Relaxed surfaces of C3Zr2Sc2Tl4 (P-3m1)

Miller indices refer to the conventional cell with roughly a = 3.4 Å, c = 22.0 Å. A slab's termination, or an adsorbate's site, needn't be the most stable one. Unless it was free, the lattice is the bulk crystal's, which may come from another functional.

A (0001) slab (3 C, 2 Sc, 4 Tl and 2 Zr atoms), relaxed in r2SCAN:
11
Lattice="3.3619 0 0 -1.681 2.9115 0 0 0 33.6266" pbc="T T F"
Tl 0 0 7.516
Tl 1.681 0.971 10.34
Sc 0 0 12.915
C 0 1.941 14.051
Zr 1.681 0.971 15.477
C 0 0 16.813
Zr 0 1.941 18.149
C 1.681 0.971 19.575
Sc 0 0 20.711
Tl 0 1.941 23.287
Tl 0 0 26.11
